Relaxed crystal structures

Pb3Zn3V2TeO14 (P321), relaxed in r2SCAN:
{"group": "P321", "cell": {"a": 8.637, "c": 5.189}, "sites": [["Pb", "3e", 0.393, 0, 0], ["Zn", "3f", 0.7572, 0, 0.5], ["V", "2d", "1/3", "2/3", 0.5492], ["Te", "1a", 0, 0, 0], ["O", "2d", "1/3", "2/3", 0.2263], ["O", "6g", 0.0873, 0.2101, 0.2131], ["O", "6g", 0.1917, 0.7355, 0.6714]]}

Pb3Ga3TaSi2O14 (P321), relaxed in r2SCAN:
{"group": "P321", "cell": {"a": 8.389, "c": 5.082}, "sites": [["Pb", "3e", 0.4225, 0, 0], ["Ga", "3f", 0.7431, 0, 0.5], ["Ta", "1a", 0, 0, 0], ["Si", "2d", "1/3", "2/3", 0.4692], ["O", "2d", "1/3", "2/3", 0.7842], ["O", "6g", 0.0963, 0.2197, 0.7692], ["O", "6g", 0.1709, 0.697, 0.3384]]}
